Relaxed surfaces of CuAlS2O8 (C2/m)

Miller indices refer to the conventional cell with roughly a = 8.3 Å, b = 5.1 Å, c = 7.8 Å, beta = 101.9°. A slab's termination, or an adsorbate's site, needn't be the most stable one. Unless it was free, the lattice is the bulk crystal's, which may come from another functional.

A (112) slab (4 Al, 4 Cu, 32 O and 8 S atoms), relaxed in r2SCAN with the first 20 atoms held:
48
Lattice="4.7512 0 0 -0.5491 11.8546 0 0 0 25.0791" pbc="T T F"
O -0.022 9.547 10.763
O -0.011 0.297 10.988
S 3.373 8.99 10.973
Cu 3.609 5.182 11.206
Al 0.959 11.109 11.206
S 3.846 1.373 11.438
O 2.478 10.066 11.423
O 2.489 0.816 11.648
O 3.458 7.958 12.033
O 0.267 5.013 12.406
O 4.279 2.013 12.673
O 0.54 10.923 13.046
O 2.057 6.21 13.431
S 0.701 5.653 13.641
O 1.519 8.815 13.656
Cu 0.937 1.845 13.874
Al 3.038 7.772 13.874
O -0.194 6.73 14.091
S 0.625 9.891 14.106
O 4.019 9.335 14.316
O 0.956 11.438 7.029
O 1.925 5.598 7.741
O 3.272 0.874 8.055
O 2.807 3.405 8.054
S 1.893 0.282 8.196
O 0.997 1.443 8.527
O 0.482 3.892 8.544
Al 4.198 2.328 8.606
S 1.872 4.407 8.611
Cu 2.467 7.082 8.664
O 1.393 11.28 9.406
O 2.904 8.468 9.706
O 2.181 4.733 10.018
O 3.792 2.409 10.378
O 0.754 4.618 14.701
O 2.366 2.294 15.061
O 1.094 10.413 15.373
O 2.604 7.601 15.673
Cu 1.531 11.799 16.415
S 2.674 2.62 16.468
O 4.065 3.135 16.535
Al 0.349 4.699 16.473
O 3.55 5.584 16.552
S 2.653 6.745 16.883
O 1.739 3.622 17.025
O 1.275 6.153 17.024
O 2.622 1.429 17.338
O 3.042 7.443 18.05

A (10-1) slab (4 Al, 4 Cu, 32 O and 8 S atoms), relaxed in r2SCAN:
48
Lattice="5.0389 0 0 0 9.9915 0 0 0 25.7624" pbc="T T F"
O 0 3.098 6.84
O 1.213 6.179 7.768
O 3.826 6.179 7.768
O 0 8.238 7.764
S 0 3.091 8.265
S 0 6.873 8.271
Cu 0 0.013 8.355
Al 2.519 5.053 8.536
O 1.217 3.797 8.836
O 3.822 3.797 8.836
O 0 1.766 8.919
O 0 6.806 9.75
O 2.519 5.855 10.129
O 2.519 0.938 10.686
O 1.322 8.864 10.754
O 3.717 8.864 10.754
S 2.519 9.586 11.247
Cu 2.519 2.689 11.329
Al 0 7.679 11.4
S 2.519 5.774 11.6
O 2.519 4.402 12.086
O 1.316 6.474 12.097
O 3.723 6.474 12.097
O 2.519 9.561 12.718
O 0 8.546 13.045
O 1.204 1.641 13.666
O 3.835 1.641 13.666
O 0 3.713 13.677
S 0 2.341 14.162
Al 2.519 0.436 14.363
Cu 0 5.426 14.433
S 0 8.521 14.515
O 1.197 9.242 15.009
O 3.842 9.242 15.009
O 0 7.177 15.077
O 0 2.26 15.633
O 2.519 1.309 16.012
O 2.519 6.349 16.843
O 1.303 4.318 16.926
O 3.736 4.318 16.926
Al 0 3.062 17.226
Cu 2.519 8.103 17.407
S 2.519 1.243 17.491
S 2.519 5.025 17.497
O 1.306 1.937 17.995
O 3.733 1.937 17.995
O 2.519 9.869 17.999
O 2.519 5.017 18.923

A (001) slab (4 Al, 4 Cu, 32 O and 8 S atoms), relaxed in r2SCAN:
48
Lattice="4.7512 0 0 0.5928 8.5442 0 0 0 28.947" pbc="T T F"
O 2.205 7.746 7.839
Cu 0.545 0.761 7.869
O 4.213 3.665 7.888
S 4.574 3.266 9.203
S 2.552 7.401 9.229
O 4.468 1.72 9.285
O 2.502 5.941 9.368
O 3.93 7.873 9.515
O 1.226 3.586 9.558
O 1.651 8.042 10.213
O 3.72 3.757 10.298
Al 2.194 4.673 10.748
Al 4.265 0.407 10.756
O 2.743 1.334 11.241
O 0.677 5.616 11.245
O 0.466 1.514 11.927
O 3.155 5.769 11.988
O 4.593 7.689 12.143
S 1.852 1.934 12.243
O 1.917 3.411 12.165
S 4.542 6.208 12.256
O 2.159 1.528 13.61
O 4.893 5.841 13.623
Cu 3.573 0.698 14.479
Cu 1.566 5.003 14.468
O 2.98 4.172 15.337
O 0.839 8.404 15.324
S 3.288 3.767 16.704
S 1.19 8.037 16.691
O 3.222 2.29 16.782
O 1.139 6.556 16.804
O 4.673 4.186 17.02
O 2.577 8.476 16.959
O 4.462 0.084 17.702
O 2.396 4.366 17.706
Al 2.946 1.028 18.199
Al 0.875 5.293 18.191
O 1.419 1.943 18.649
O 4.081 6.203 18.734
O 3.914 2.114 19.389
O 1.803 6.372 19.432
O 3.23 8.304 19.579
S 0.566 2.435 19.744
O 0.671 3.98 19.662
S 3.18 6.844 19.718
O 0.927 2.035 21.059
Cu 4.595 4.939 21.078
O 3.527 6.499 21.108
